Relaxed structures: KTa0.5Nb0.5O3/K0.5Na0.5NbO3 on SrTiO3(001)

Each layer is strained to the substrate's lattice, and an alloy is one ordered cell. In a superlattice, the layers' middles were held while the interfaces relaxed.

Bulk K0.5Na0.5NbO3, strained in its (001) plane, started from a⁻a⁻c⁻ tilts (K0.5Na0.5NbO3), relaxed in r2SCAN:
{"group": "P2/c", "cell": {"a": 5.524, "b": 5.524, "c": 7.996, "beta": 90.0}, "sites": [["K", "2e", 0, 0.5, 0.25], ["Na", "2f", 0.5, 0.0002, 0.25], ["Nb", "2a", 0, 0, 0], ["Nb", "2b", 0.5, 0.5, 0], ["O", "2e", 0, 0.0003, 0.25], ["O", "2f", 0.5, 0.4995, 0.25], ["O", "4g", 0.2242, 0.2758, 0.5002], ["O", "4g", 0.2811, 0.2189, 0.9998]]}
